Relaxed structures: P63/mmc CuS(0001) on P4/mmm TiAl(101)

8 cells of CuS(0001) on 7 of TiAl(101), with [11-20] along [12-1]; the film is strained by +0.4% and −1.1% in the plane and +0.2% along its normal. The learned potential PET-MAD placed the film on the substrate, for up to three pairs of terminations. DFT then relaxed up to 6 Å on each side of the interface, with the rest of the substrate held and the rest of the film rigid, and the same atoms of each slab alone.

The interface (35 Al, 48 Cu, 48 S and 35 Ti atoms), relaxed in r2SCAN+rVV10:
166
Lattice="-5.6124 4.9365 0 -8.4186 -9.873 0 0 0 38.4" pbc="T T F"
Al -12.63 -3.885 6.525
Al -9.824 -3.885 6.525
Al -7.017 -3.885 6.525
Al -4.211 -3.885 6.525
Al -7.017 1.052 6.525
Al -4.211 1.052 6.525
Al -1.405 1.052 6.525
Ti -11.226 -6.367 6.646
Ti -8.42 -6.367 6.646
Ti -5.614 -6.367 6.646
Ti -8.42 -1.431 6.646
Ti -5.614 -1.431 6.646
Ti -2.808 -1.431 6.646
Ti -5.614 3.506 6.646
Ti -8.42 -9.717 8.926
Al -9.821 -7.248 8.903
Al -7.015 -7.248 8.903
Ti -11.226 -4.78 8.926
Ti -8.42 -4.78 8.926
Ti -5.614 -4.78 8.926
Al -9.821 -2.311 8.903
Al -7.015 -2.311 8.903
Al -4.208 -2.311 8.903
Ti -8.42 0.156 8.926
Ti -5.614 0.156 8.926
Ti -2.807 0.156 8.926
Al -7.015 2.625 8.903
Al -4.208 2.625 8.903
Ti -8.419 -8.127 11.215
Al -12.628 -5.659 11.215
Al -9.822 -5.659 11.215
Al -7.016 -5.659 11.215
Ti -11.225 -3.19 11.215
Ti -8.419 -3.19 11.215
Ti -5.612 -3.19 11.215
Ti -2.806 -3.19 11.215
Al -9.822 -0.722 11.215
Al -7.016 -0.722 11.215
Al -4.209 -0.722 11.215
Al -1.403 -0.722 11.215
Ti -5.612 1.746 11.215
Ti -2.806 1.746 11.215
Ti -11.251 -6.558 13.498
Ti -8.406 -6.559 13.492
Al -12.634 -4.081 13.493
Al -9.812 -4.088 13.52
Ti -8.388 -1.629 13.515
Ti -5.594 -1.588 13.492
Al -6.985 0.865 13.543
Al -4.21 0.854 13.522
Al -1.409 0.857 13.53
Ti -5.601 3.336 13.524
Al -6.972 -4.086 13.569
Al -4.22 -4.106 13.557
Ti -11.208 -1.627 13.562
Ti -2.817 -1.638 13.553
Al -7.015 -7.41 15.689
Al -9.839 -7.285 15.684
Al -7.001 -2.479 15.72
Al -9.787 -2.39 15.737
Ti -11.238 -4.884 15.799
Al -4.215 -2.51 15.771
Ti -8.341 0.042 15.846
Al -4.21 2.458 15.751
Al -6.976 2.608 15.762
Ti -8.416 -9.814 15.889
Ti -8.447 -4.94 15.862
Ti -5.572 -0.024 15.941
Ti -2.794 0.05 15.873
Ti -5.615 -4.938 16.077
S -9.826 -3.982 17.522
S -1.435 1.218 17.517
S -7.204 -6.092 17.568
S -12.547 -5.755 17.639
S -7.01 1.165 17.604
S -3.957 -1.017 17.672
S -9.628 -0.8 17.663
Cu -5.825 -2.592 17.793
Cu -7.271 -8.418 18.141
Cu -10.063 -6.197 18.117
Cu -3.595 -3.546 18.279
Cu -5.574 2.655 18.384
Cu -5.703 -0.21 18.756
Cu -9.197 -2.526 19.034
S -7.019 -3.251 19.562
Cu -9.602 -8.162 19.76
S -7.374 -8.442 20.449
S -10.228 -5.997 20.42
S -6.612 -5.069 20.435
S -3.429 -3.317 20.522
S -5.375 2.727 20.604
S -2.509 0.243 20.779
S -6.022 -0.547 20.862
S -9.698 -2.191 21.098
Cu -8.171 -6.422 21.324
Cu -4.003 -1.322 21.345
Cu -3.281 2.313 21.289
Cu -4.617 -4.985 21.41
Cu -10.944 -4.028 21.381
Cu -0.335 -0.181 21.367
Cu -6.987 1.396 21.41
Cu -7.484 -2.099 21.471
Cu -9.514 -7.923 23.758
Cu -6.006 -6.689 23.758
S -8.125 -6.269 23.757
Cu -12.32 -5.455 23.758
S -4.617 -5.034 23.757
Cu -8.812 -4.221 23.758
S -10.931 -3.8 23.757
Cu -5.305 -2.987 23.758
S -7.424 -2.566 23.757
Cu -1.797 -1.753 23.758
S -3.916 -1.332 23.757
Cu -8.111 -0.518 23.758
S -0.408 -0.098 23.757
Cu -4.603 0.716 23.758
S -6.722 1.136 23.757
S -3.214 2.37 23.757
Cu -8.118 -6.277 26.083
Cu -4.61 -5.043 26.083
Cu -10.924 -3.809 26.083
Cu -7.416 -2.575 26.083
Cu -3.908 -1.34 26.083
Cu -0.401 -0.106 26.083
Cu -6.715 1.128 26.083
Cu -3.207 2.362 26.083
S -7.427 -8.326 26.785
S -10.233 -5.858 26.785
S -6.726 -4.624 26.785
S -3.218 -3.39 26.785
S -9.532 -2.156 26.785
S -6.024 -0.922 26.785
S -2.516 0.312 26.785
S -5.323 2.781 26.785
S -7.431 -8.318 28.881
S -10.237 -5.849 28.881
S -6.729 -4.615 28.881
S -3.221 -3.381 28.881
S -9.535 -2.147 28.881
S -6.027 -0.913 28.881
S -2.52 0.321 28.881
S -5.326 2.789 28.881
Cu -9.549 -7.9 29.629
Cu -6.041 -6.666 29.629
Cu -12.355 -5.432 29.629
Cu -8.847 -4.198 29.629
Cu -5.339 -2.964 29.629
Cu -1.832 -1.73 29.629
Cu -8.146 -0.496 29.629
Cu -4.638 0.739 29.629
S -9.537 -7.898 31.905
S -6.029 -6.663 31.905
Cu -8.149 -6.244 31.921
S -12.343 -5.429 31.905
Cu -4.641 -5.01 31.921
S -8.835 -4.195 31.905
Cu -10.955 -3.776 31.921
S -5.328 -2.961 31.905
Cu -7.447 -2.542 31.921
S -1.82 -1.727 31.905
Cu -3.939 -1.307 31.921
S -8.134 -0.493 31.905
Cu -0.432 -0.073 31.921
S -4.626 0.741 31.905
Cu -6.746 1.161 31.921
Cu -3.238 2.395 31.921

The strained slab of P63/mmc CuS(0001) alone (48 Cu and 48 S atoms), relaxed in r2SCAN+rVV10:
96
Lattice="-5.6124 4.9365 0 -8.4186 -9.873 0 0 0 26.88" pbc="T T F"
Cu -9.634 -7.891 6.66
Cu -6.127 -6.657 6.66
Cu -12.44 -5.423 6.66
Cu -8.932 -4.188 6.659
Cu -5.425 -2.954 6.659
Cu -1.917 -1.719 6.66
Cu -8.231 -0.485 6.66
Cu -4.724 0.748 6.66
S -7.515 -8.317 6.864
S -10.32 -5.848 6.863
S -6.813 -4.614 6.864
S -3.306 -3.379 6.864
S -9.62 -2.145 6.864
S -6.112 -0.912 6.864
S -2.604 0.323 6.864
S -5.41 2.791 6.864
S -7.521 -8.299 9.039
S -10.327 -5.83 9.038
S -6.819 -4.596 9.039
S -3.312 -3.362 9.038
S -9.625 -2.128 9.038
S -6.118 -0.894 9.039
S -2.61 0.341 9.038
S -5.417 2.809 9.039
Cu -8.214 -6.257 9.768
Cu -4.706 -5.022 9.768
Cu -11.019 -3.788 9.768
Cu -7.512 -2.555 9.768
Cu -4.005 -1.319 9.768
Cu -0.497 -0.086 9.768
Cu -6.811 1.148 9.768
Cu -3.302 2.384 9.768
Cu -9.551 -7.908 12.059
Cu -6.043 -6.674 12.059
S -8.162 -6.253 12.058
Cu -12.357 -5.44 12.059
S -4.654 -5.019 12.058
Cu -8.849 -4.205 12.059
S -10.968 -3.785 12.058
Cu -5.342 -2.971 12.059
S -7.461 -2.551 12.058
Cu -1.834 -1.737 12.059
S -3.953 -1.317 12.058
Cu -8.148 -0.503 12.059
S -0.445 -0.083 12.058
Cu -4.64 0.731 12.059
S -6.759 1.151 12.058
S -3.251 2.386 12.058
Cu -8.155 -6.261 14.384
Cu -4.647 -5.027 14.384
Cu -10.961 -3.793 14.384
Cu -7.453 -2.559 14.384
Cu -3.945 -1.325 14.384
Cu -0.438 -0.091 14.384
Cu -6.752 1.143 14.384
Cu -3.244 2.377 14.384
S -7.464 -8.311 15.086
S -10.271 -5.843 15.086
S -6.763 -4.609 15.086
S -3.255 -3.375 15.086
S -9.569 -2.14 15.086
S -6.061 -0.906 15.086
S -2.553 0.328 15.086
S -5.36 2.796 15.086
S -7.468 -8.302 17.182
S -10.274 -5.834 17.182
S -6.766 -4.6 17.182
S -3.258 -3.366 17.182
S -9.572 -2.132 17.182
S -6.064 -0.898 17.182
S -2.557 0.336 17.182
S -5.363 2.805 17.182
Cu -9.586 -7.885 17.93
Cu -6.078 -6.651 17.93
Cu -12.392 -5.417 17.93
Cu -8.884 -4.183 17.93
Cu -5.376 -2.948 17.93
Cu -1.869 -1.714 17.93
Cu -8.183 -0.48 17.93
Cu -4.675 0.754 17.93
S -9.574 -7.882 20.206
S -6.066 -6.648 20.206
Cu -8.186 -6.229 20.221
S -12.38 -5.414 20.206
Cu -4.678 -4.994 20.221
S -8.872 -4.18 20.206
Cu -10.992 -3.76 20.221
S -5.365 -2.946 20.206
Cu -7.484 -2.526 20.221
S -1.857 -1.712 20.206
Cu -3.976 -1.292 20.221
S -8.171 -0.478 20.206
Cu -0.469 -0.058 20.221
S -4.663 0.756 20.206
Cu -6.782 1.176 20.221
Cu -3.275 2.41 20.221

The interface (35 Al, 48 Cu, 48 S and 35 Ti atoms), relaxed in r2SCAN+rVV10:
166
Lattice="-5.6124 4.9365 0 -8.4186 -9.873 0 0 0 38.4" pbc="T T F"
Al -12.63 -3.885 6.828
Al -9.824 -3.885 6.828
Al -7.017 -3.885 6.828
Al -4.211 -3.885 6.828
Al -7.017 1.052 6.828
Al -4.211 1.052 6.828
Al -1.405 1.052 6.828
Ti -11.226 -6.367 6.949
Ti -8.42 -6.367 6.949
Ti -5.614 -6.367 6.949
Ti -8.42 -1.431 6.949
Ti -5.614 -1.431 6.949
Ti -2.808 -1.431 6.949
Ti -5.614 3.506 6.949
Ti -8.42 -9.717 9.229
Al -9.821 -7.248 9.206
Al -7.015 -7.248 9.206
Ti -11.226 -4.78 9.229
Ti -8.42 -4.78 9.229
Ti -5.614 -4.78 9.229
Al -9.821 -2.311 9.206
Al -7.015 -2.311 9.206
Al -4.208 -2.311 9.206
Ti -8.42 0.156 9.229
Ti -5.614 0.156 9.229
Ti -2.807 0.156 9.229
Al -7.015 2.625 9.206
Al -4.208 2.625 9.206
Ti -8.419 -8.127 11.518
Al -12.628 -5.659 11.518
Al -9.822 -5.659 11.518
Al -7.016 -5.659 11.518
Ti -11.225 -3.19 11.518
Ti -8.419 -3.19 11.518
Ti -5.612 -3.19 11.518
Ti -2.806 -3.19 11.518
Al -9.822 -0.722 11.518
Al -7.016 -0.722 11.518
Al -4.209 -0.722 11.518
Al -1.403 -0.722 11.518
Ti -5.612 1.746 11.518
Ti -2.806 1.746 11.518
Ti -11.217 -6.538 13.769
Ti -8.4 -6.526 13.813
Ti -5.607 -6.524 13.78
Al -12.632 -4.096 13.846
Al -9.822 -4.071 13.837
Al -6.997 -4.08 13.792
Al -4.194 -4.073 13.832
Ti -8.411 -1.632 13.837
Ti -5.609 -1.633 13.821
Al -7.004 0.843 13.82
Al -4.203 0.83 13.846
Ti -5.614 3.345 13.832
Ti -2.788 -1.611 13.877
Al -1.408 0.855 13.898
Al -4.235 2.453 15.886
Al -6.968 -7.42 15.974
Al -9.776 -7.325 15.971
Al -7.002 -2.478 15.978
Al -9.842 -2.43 16.017
Al -4.21 -2.41 16.028
Al -7.001 2.415 16.011
Ti -8.343 -4.87 16.124
Ti -11.165 -4.918 16.184
Ti -5.578 -4.909 16.172
Ti -8.449 0.013 16.177
Ti -5.599 -0.038 16.204
Ti -0.023 0.005 16.327
Ti -2.822 0.081 16.389
S -6.881 -6.018 18.044
Cu -3.03 2.572 18.005
S -9.471 -8.393 18.101
S -4.371 -3.724 18.051
S -1.722 -1.484 18.147
S -7.211 -1.08 18.067
S -12.411 -5.329 18.198
S -9.357 -3.875 18.185
Cu -6.861 -3.537 18.236
Cu -11.466 -3.074 18.167
S -4.503 0.841 18.216
Cu -6.917 1.221 18.245
Cu -9.22 -6.151 18.332
Cu -9.655 -1.219 18.261
Cu -4.131 -1.416 18.373
Cu -0.254 -0.281 19.52
Cu -5.067 -3.118 20.293
Cu -7.846 -0.664 20.333
Cu -8.533 -4.325 20.357
Cu -11.331 -1.838 20.412
Cu -4.32 0.457 20.444
Cu -9.278 -7.958 20.46
Cu -12.061 -5.622 20.517
Cu -7.18 2.867 20.469
S -9.946 -5.951 21.076
S -6.46 -4.752 21.068
S -12.738 -3.503 21.084
S -9.248 -2.287 21.07
S -5.745 -1.119 21.09
S -2.205 0.12 21.113
S -8.594 1.319 21.097
S -5.014 2.546 21.117
S -9.947 -5.994 23.218
S -6.44 -4.759 23.218
S -12.754 -3.525 23.218
S -9.246 -2.291 23.218
S -5.738 -1.057 23.218
S -2.231 0.177 23.218
S -8.544 1.411 23.218
S -5.037 2.645 23.218
Cu -7.832 -6.411 23.92
Cu -10.639 -3.943 23.92
Cu -7.131 -2.709 23.92
Cu -3.623 -1.475 23.92
Cu -9.937 -0.241 23.92
Cu -6.429 0.993 23.92
Cu -2.922 2.228 23.92
Cu -5.728 4.696 23.92
Cu -9.23 -8.06 26.245
S -7.842 -6.406 26.245
Cu -12.037 -5.592 26.245
Cu -8.529 -4.358 26.245
S -10.648 -3.938 26.245
Cu -5.021 -3.124 26.245
S -7.14 -2.704 26.245
Cu -11.335 -1.89 26.245
S -3.633 -1.47 26.245
Cu -7.827 -0.655 26.245
S -9.947 -0.236 26.245
Cu -4.32 0.579 26.245
S -6.439 0.999 26.245
S -2.931 2.233 26.245
Cu -7.126 3.047 26.245
S -5.737 4.701 26.245
Cu -7.854 -6.412 28.553
Cu -10.66 -3.944 28.553
Cu -7.153 -2.709 28.553
Cu -3.645 -1.475 28.553
Cu -9.959 -0.241 28.553
Cu -6.451 0.993 28.553
Cu -2.943 2.227 28.553
Cu -5.75 4.695 28.553
S -9.972 -5.991 29.248
S -6.464 -4.757 29.248
S -12.778 -3.523 29.248
S -9.27 -2.289 29.248
S -5.762 -1.055 29.248
S -2.255 0.179 29.248
S -8.569 1.413 29.248
S -5.061 2.647 29.248
S -9.989 -6.012 31.435
S -6.482 -4.778 31.435
S -12.796 -3.544 31.435
S -9.288 -2.31 31.435
S -5.78 -1.076 31.435
S -2.273 0.158 31.435
S -8.586 1.392 31.435
S -5.079 2.627 31.435
Cu -9.303 -8.057 31.643
Cu -12.11 -5.589 31.643
Cu -8.602 -4.355 31.643
Cu -5.094 -3.121 31.643
Cu -11.408 -1.887 31.643
Cu -7.9 -0.653 31.643
Cu -4.392 0.581 31.643
Cu -7.199 3.05 31.643

The strained slab of P63/mmc CuS(0001) alone (48 Cu and 48 S atoms), relaxed in r2SCAN+rVV10:
96
Lattice="-5.6124 4.9365 0 -8.4186 -9.873 0 0 0 26.88" pbc="T T F"
S -9.222 -8.008 6.664
Cu -7.837 -6.356 6.669
S -12.028 -5.54 6.664
S -8.52 -4.306 6.664
Cu -10.643 -3.887 6.669
S -5.012 -3.072 6.664
Cu -7.135 -2.653 6.669
S -11.326 -1.838 6.664
Cu -3.628 -1.419 6.669
S -7.818 -0.604 6.664
Cu -9.941 -0.185 6.669
S -4.311 0.63 6.664
Cu -6.434 1.049 6.669
Cu -2.926 2.283 6.669
S -7.117 3.099 6.664
Cu -5.732 4.751 6.669
Cu -9.217 -8.009 8.947
Cu -12.023 -5.541 8.947
Cu -8.515 -4.307 8.947
Cu -5.007 -3.073 8.947
Cu -11.321 -1.839 8.947
Cu -7.814 -0.604 8.947
Cu -4.306 0.63 8.947
Cu -7.112 3.098 8.947
S -9.906 -5.965 9.703
S -6.399 -4.73 9.703
S -12.713 -3.496 9.703
S -9.205 -2.262 9.703
S -5.697 -1.028 9.703
S -2.189 0.206 9.703
S -8.503 1.44 9.703
S -4.995 2.674 9.703
S -9.911 -5.963 11.798
S -6.403 -4.729 11.798
S -12.717 -3.495 11.798
S -9.209 -2.261 11.798
S -5.701 -1.026 11.798
S -2.194 0.208 11.798
S -8.508 1.442 11.798
S -5 2.676 11.798
Cu -7.796 -6.38 12.501
Cu -10.602 -3.912 12.501
Cu -7.094 -2.678 12.501
Cu -3.586 -1.444 12.501
Cu -9.9 -0.21 12.501
Cu -6.393 1.024 12.501
Cu -2.885 2.258 12.501
Cu -5.691 4.727 12.501
Cu -9.194 -8.029 14.826
S -7.805 -6.375 14.826
Cu -12 -5.561 14.826
Cu -8.492 -4.327 14.826
S -10.611 -3.907 14.826
Cu -4.984 -3.093 14.826
S -7.104 -2.673 14.826
Cu -11.298 -1.859 14.826
S -3.596 -1.439 14.826
Cu -7.791 -0.625 14.826
S -9.91 -0.205 14.826
Cu -4.283 0.609 14.826
S -6.402 1.029 14.826
S -2.894 2.263 14.826
Cu -7.089 3.078 14.826
S -5.7 4.732 14.826
Cu -7.817 -6.381 17.134
Cu -10.624 -3.913 17.134
Cu -7.116 -2.679 17.134
Cu -3.608 -1.445 17.134
Cu -9.922 -0.211 17.134
Cu -6.414 1.024 17.134
Cu -2.907 2.258 17.134
Cu -5.713 4.726 17.134
S -9.935 -5.961 17.829
S -6.427 -4.727 17.829
S -12.741 -3.493 17.829
S -9.233 -2.258 17.829
S -5.726 -1.024 17.829
S -2.218 0.21 17.829
S -8.532 1.444 17.829
S -5.024 2.678 17.829
S -9.953 -5.981 20.015
S -6.445 -4.747 20.015
S -12.759 -3.513 20.015
S -9.251 -2.279 20.015
S -5.743 -1.045 20.015
S -2.236 0.189 20.015
S -8.55 1.423 20.015
S -5.042 2.657 20.015
Cu -9.267 -8.027 20.224
Cu -12.073 -5.559 20.224
Cu -8.565 -4.324 20.224
Cu -5.057 -3.09 20.224
Cu -11.371 -1.856 20.224
Cu -7.863 -0.622 20.224
Cu -4.356 0.612 20.224
Cu -7.162 3.08 20.224
